Relaxed structures from a DFT study of a free-standing 0.43 nm diameter [100] nanowire of Rh (Fm-3m); 4 atoms per repeat

They can include metastable forms, forms that only their symmetry keeps from distorting, and reference structures, such as a clean host or a free molecule. Many lattices were held, and may come from another functional.

A wire (4 Rh atoms), relaxed in PBEsol:
4
Lattice="3.8045 0 0 0 13.7 0 0 -6.85 11.8645" pbc="T F F"
Rh 1.927 3.216 4.742
Rh 0.024 2.226 5.791
Rh 0.027 4.624 6.074
Rh 1.929 3.634 7.123

A wire (4 Rh atoms), relaxed in r2SCAN:
4
Lattice="3.8045 0 0 0 13.7 0 0 -6.85 11.8645" pbc="T F F"
Rh 1.927 3.204 4.734
Rh 0.025 2.216 5.779
Rh 0.026 4.634 6.085
Rh 1.928 3.646 7.131

A wire (4 Rh atoms, net moment 6.3 μB), relaxed in r2SCAN:
4
Lattice="3.8045 0 0 0 13.7 0 0 -6.85 11.8645" pbc="T F F"
Rh 1.927 3.204 4.679
Rh 0.025 2.161 5.782
Rh 0.026 4.689 6.082
Rh 1.928 3.646 7.186
